Relaxed structures from a DFT study of these cases:
- tetrakis(dimethylamido)hafnium adsorbed on a full inhibitor layer of (dimethylamino)trimethylsilane (bound by SiMe3(NMe2) → SiC4H12N* + CH3*; 0.9 per nm²) on bare amorphous Al2O3
- the reaction [C4H12NSi]* + Hf(NMe2)4 → NMe2* + [C4H12NSi]Hf(NMe2)3* (Hf(NMe2)4 = tetrakis(dimethylamido)hafnium) at a full inhibitor layer of (dimethylamino)trimethylsilane (bound by SiMe3(NMe2) → SiC4H12N* + CH3*; 0.9 per nm²) on bare amorphous Al2O3
- the reaction Hf(NMe2)4 → Hf(NMe2)3* + NMe2* (Hf(NMe2)4 = tetrakis(dimethylamido)hafnium) at a full inhibitor layer of (dimethylamino)trimethylsilane (bound by SiMe3(NMe2) → SiC4H12N* + CH3*; 0.9 per nm²) on bare amorphous Al2O3

They can include metastable forms and reference structures, such as a clean host or a free molecule. Learned potentials proposed many of the starting structures, and made any amorphous part.

A slab (Al36C13H45HfN5O57Si), relaxed in r2SCAN+rVV10 with the first 52 atoms held:
158
Lattice="10.3634 0 0 -0.0736 10.699 0 0 0 30" pbc="T T F"
H 0.559 4.656 6
H 9.607 0.713 6.199
H 5.632 10.403 6.731
O 0.467 5.129 6.829
O 9.748 10.666 6.761
H 9.216 6.821 7.071
O 5.081 10.394 7.52
H 5.85 3.325 7.611
H 1.074 0.032 7.696
O 8.667 6.339 7.703
O 9.895 2.857 7.856
O 7.309 9.059 7.923
O 7.394 1.112 8.008
O 5.21 2.731 8.013
O 2.407 3.369 8.13
Al 9.449 4.684 8.081
Al 1.776 5.05 8.104
O 2.843 6.349 8.106
Al 8.641 10.293 8.097
O 1.708 0.529 8.281
Al 1.059 2.227 8.485
Al 5.694 1.061 8.626
O 7.882 4.029 8.639
O 9.609 8.793 8.656
Al 8.473 2.212 8.85
Al 5.698 9.097 8.78
Al 8.071 7.672 8.858
O 3.776 9.044 9.201
Al 3.864 3.176 9.336
O 0.419 4.942 9.326
O 9.387 0.712 9.424
Al 3.141 7.388 9.432
O 4.031 1.361 9.509
O 6.329 7.542 9.528
Al 2.936 10.63 9.5
O 5.972 10.427 9.972
Al 6.879 4.149 10.114
O 0.801 2.328 10.245
O 5.134 4.168 10.174
Al 10.305 8.272 10.16
O 1.593 7.613 10.329
O 9.011 7.104 10.36
O 7.605 2.534 10.503
O 2.728 4.054 10.619
Al 0.226 0.58 10.739
O 4.096 6.629 10.674
Al 0.954 4.024 10.781
O 1.936 10.629 10.955
O 7.274 5.504 11.122
Al 5.875 6.843 11.183
O 9.971 9.604 11.252
Al 4.009 4.947 11.604
Al 5.829 10.136 11.685
Al 8.959 6.032 11.758
Al 8.112 1.887 12.031
O 10.134 4.617 12
Al 1.843 7.175 12.067
O 6.233 8.405 12.149
O 9.785 1.374 12.161
O 7.228 0.396 12.409
O 0.111 7.323 12.455
O 2.475 5.612 12.583
O 5.231 5.94 12.641
O 4.322 10.487 12.613
O 4.535 3.452 12.738
Al 2.417 10.338 12.715
Al 10.054 8.971 12.885
O 2.503 8.461 13.095
O 2.209 1.392 13.359
O 7.558 2.774 13.498
O 8.526 5.92 13.478
O 0.733 10.188 13.598
Al 0.346 1.285 13.713
O 8.517 9.003 13.736
Al 3.412 2.556 13.82
Al 6.882 8.349 13.798
Al 5.88 3.172 13.903
Al 9.906 4.655 13.898
Al 7.849 10.64 14.001
O 10.336 2.952 14.275
Al 2.409 5.317 14.327
Al 5.142 6.028 14.348
Al 4.743 10.683 14.387
O 4.911 1.749 14.545
O 6.326 9.91 14.542
O 9.13 0.898 14.722
O 0.755 5.711 14.708
O 2.913 3.806 14.857
O 6.092 4.634 14.901
O 3.565 6.601 14.862
O 6.494 7.072 14.89
Al 2.762 8.251 14.91
Al 7.662 5.662 14.99
Al 8.675 2.65 15.138
O 3.568 9.741 15.193
O 8.813 4.445 15.422
H 9.893 9.499 15.96
Al 0.383 6.507 16.24
O 1.61 7.819 16.225
O 9.035 7.054 16.367
H 6.804 1.392 16.576
C 7.513 2.217 16.698
H 6.435 8.862 16.741
H 7.668 10.112 16.742
H 0.933 10.192 16.715
H 4.511 7.833 16.873
C 10.244 9.96 16.879
H 9.767 0.19 17.026
H 6.934 3.079 17.043
H 1.916 3.829 17.203
H 4.812 6.109 17.222
H 2.842 5.33 17.271
C 7.286 9.251 17.286
H 2.858 1.176 17.357
H 8.156 1.926 17.541
Si 8.61 8.016 17.649
C 2.034 4.776 17.744
N 0.78 5.54 17.743
C 4.704 7.113 17.672
H 10.179 3.661 17.777
H 4.796 10.656 17.937
N 10.037 9.041 18.037
H 9.114 5.017 18.092
H 5.678 7.375 18.1
H 1.352 0.834 18.215
H 6.915 9.627 18.241
C 2.434 0.763 18.286
C 10.117 4.642 18.269
Hf 1.972 8.249 18.433
N 2.84 10.108 18.528
N 3.685 7.158 18.687
H 2.349 4.545 18.77
C 4.268 10.234 18.806
H 7.452 6.232 18.91
H 2.747 1.43 19.103
H 4.708 9.273 19.054
H 8.92 10.531 19.09
C 8.128 7.052 19.164
H 10.24 4.463 19.348
C 9.743 9.829 19.266
H 4.39 5.355 19.536
H 4.512 0.222 19.649
H 0.253 10.4 19.58
H 8.981 6.624 19.687
C 4.127 6.385 19.826
H 7.591 7.705 19.855
H 9.489 9.157 20.083
H 0.728 6.044 20.216
H 5.034 6.826 20.271
N 1.464 7.994 20.405
H 3.36 6.342 20.593
C 0.875 6.808 20.979
H 2.213 9.849 21.049
H 10.266 7.016 21.458
C 1.746 8.952 21.455
H 1.515 6.379 21.767
H 0.829 9.251 21.99
H 2.424 8.524 22.21

A slab (Al36C13H45HfN5O57Si), relaxed in r2SCAN+rVV10 with the first 52 atoms held:
158
Lattice="10.3634 0 0 -0.0736 10.699 0 0 0 30" pbc="T T F"
H 0.559 4.656 6
H 9.607 0.713 6.199
H 5.632 10.403 6.731
O 0.467 5.129 6.829
O 9.748 10.666 6.761
H 9.216 6.821 7.071
O 5.081 10.394 7.52
H 5.85 3.325 7.611
H 1.074 0.032 7.696
O 8.667 6.339 7.703
O 9.895 2.857 7.856
O 7.309 9.059 7.923
O 7.394 1.112 8.008
O 5.21 2.731 8.013
O 2.407 3.369 8.13
Al 9.449 4.684 8.081
Al 1.776 5.05 8.104
O 2.843 6.349 8.106
Al 8.641 10.293 8.097
O 1.708 0.529 8.281
Al 1.059 2.227 8.485
Al 5.694 1.061 8.626
O 7.882 4.029 8.639
O 9.609 8.793 8.656
Al 8.473 2.212 8.85
Al 5.698 9.097 8.78
Al 8.071 7.672 8.858
O 3.776 9.044 9.201
Al 3.864 3.176 9.336
O 0.419 4.942 9.326
O 9.387 0.712 9.424
Al 3.141 7.388 9.432
O 4.031 1.361 9.509
O 6.329 7.542 9.528
Al 2.936 10.63 9.5
O 5.972 10.427 9.972
Al 6.879 4.149 10.114
O 0.801 2.328 10.245
O 5.134 4.168 10.174
Al 10.305 8.272 10.16
O 1.593 7.613 10.329
O 9.011 7.104 10.36
O 7.605 2.534 10.503
O 2.728 4.054 10.619
Al 0.226 0.58 10.739
O 4.096 6.629 10.674
Al 0.954 4.024 10.781
O 1.936 10.629 10.955
O 7.274 5.504 11.122
Al 5.875 6.843 11.183
O 9.971 9.604 11.252
Al 4.009 4.947 11.604
Al 5.834 10.137 11.683
Al 8.953 6.037 11.765
Al 8.115 1.886 12.03
O 10.124 4.614 11.995
Al 1.839 7.177 12.066
O 6.234 8.408 12.146
O 9.788 1.372 12.16
O 7.237 0.392 12.407
O 0.107 7.323 12.455
O 2.471 5.615 12.579
O 5.223 5.941 12.64
O 4.329 10.485 12.612
O 4.559 3.448 12.728
Al 2.424 10.329 12.718
Al 10.055 8.972 12.882
O 2.495 8.451 13.104
O 2.219 1.386 13.356
O 7.567 2.769 13.502
O 8.523 5.919 13.491
O 0.738 10.183 13.598
Al 0.356 1.281 13.711
O 8.519 8.999 13.737
Al 3.43 2.55 13.799
Al 6.876 8.357 13.796
Al 5.894 3.186 13.915
Al 9.886 4.635 13.882
Al 7.863 10.641 13.999
O -0.015 2.947 14.27
Al 2.397 5.321 14.318
Al 5.144 6.029 14.347
Al 4.751 10.684 14.386
O 4.92 1.75 14.545
O 6.34 9.922 14.553
O 9.148 0.892 14.72
O 0.734 5.702 14.693
O 2.927 3.811 14.819
O 6.103 4.647 14.917
O 3.557 6.601 14.883
O 6.475 7.084 14.877
Al 2.738 8.242 14.931
Al 7.692 5.706 15.045
Al 8.683 2.638 15.139
O 3.569 9.726 15.166
O 8.817 4.427 15.421
H 10.057 9.415 15.994
Al 0.268 6.518 16.178
O 1.532 7.811 16.228
O 8.856 6.949 16.325
H 6.942 1.265 16.638
C 7.526 2.19 16.696
H 7.135 9.816 16.755
H 1.662 3.874 16.889
H 2.67 5.308 16.929
H 6.042 8.458 16.92
H 9.159 10.613 16.939
H 6.827 2.989 16.96
H 4.31 6.014 16.981
C 9.977 9.892 16.966
H 2.711 10.279 17.084
H 0.538 10.442 17.145
C 6.902 8.951 17.368
C 1.911 4.761 17.478
H 8.185 2.067 17.569
N 0.724 5.598 17.709
Si 8.365 7.85 17.661
H 5.619 6.676 17.941
H 10.216 3.699 17.989
C 4.624 6.218 17.999
N 9.757 8.901 18.046
H 2.332 0.94 18.131
H 9.08 5.013 18.109
C 2.789 10.673 18.097
H 3.93 0.191 18.266
H 6.59 9.325 18.347
H 2.371 4.432 18.416
C 10.096 4.725 18.354
H 4.756 5.251 18.513
Hf 1.772 7.836 18.548
N 3.702 7.086 18.697
H 7.466 5.94 19.018
H 8.591 10.393 19.029
N 2.281 9.749 19.096
C 8.021 6.86 19.202
C 9.408 9.697 19.251
H 10.209 4.709 19.441
H 10.28 10.277 19.556
H 8.941 6.606 19.729
H 5.173 8.248 19.7
C 4.369 7.531 19.918
H 7.4 7.473 19.858
H 2.264 5.4 20.145
H 9.105 9.05 20.068
H 4.824 6.676 20.442
N 1.226 7.216 20.447
C 2.466 10.331 20.407
H 1.928 0.54 20.543
H 3.677 8.008 20.609
H 3.513 10.64 20.554
C 1.714 5.929 20.92
H 2.215 9.63 21.2
H 0.892 5.281 21.261
H 0.263 8.875 21.34
C 0.512 7.838 21.543
H 2.388 6.059 21.78
H 9.943 7.305 21.79
H 1.125 7.827 22.459
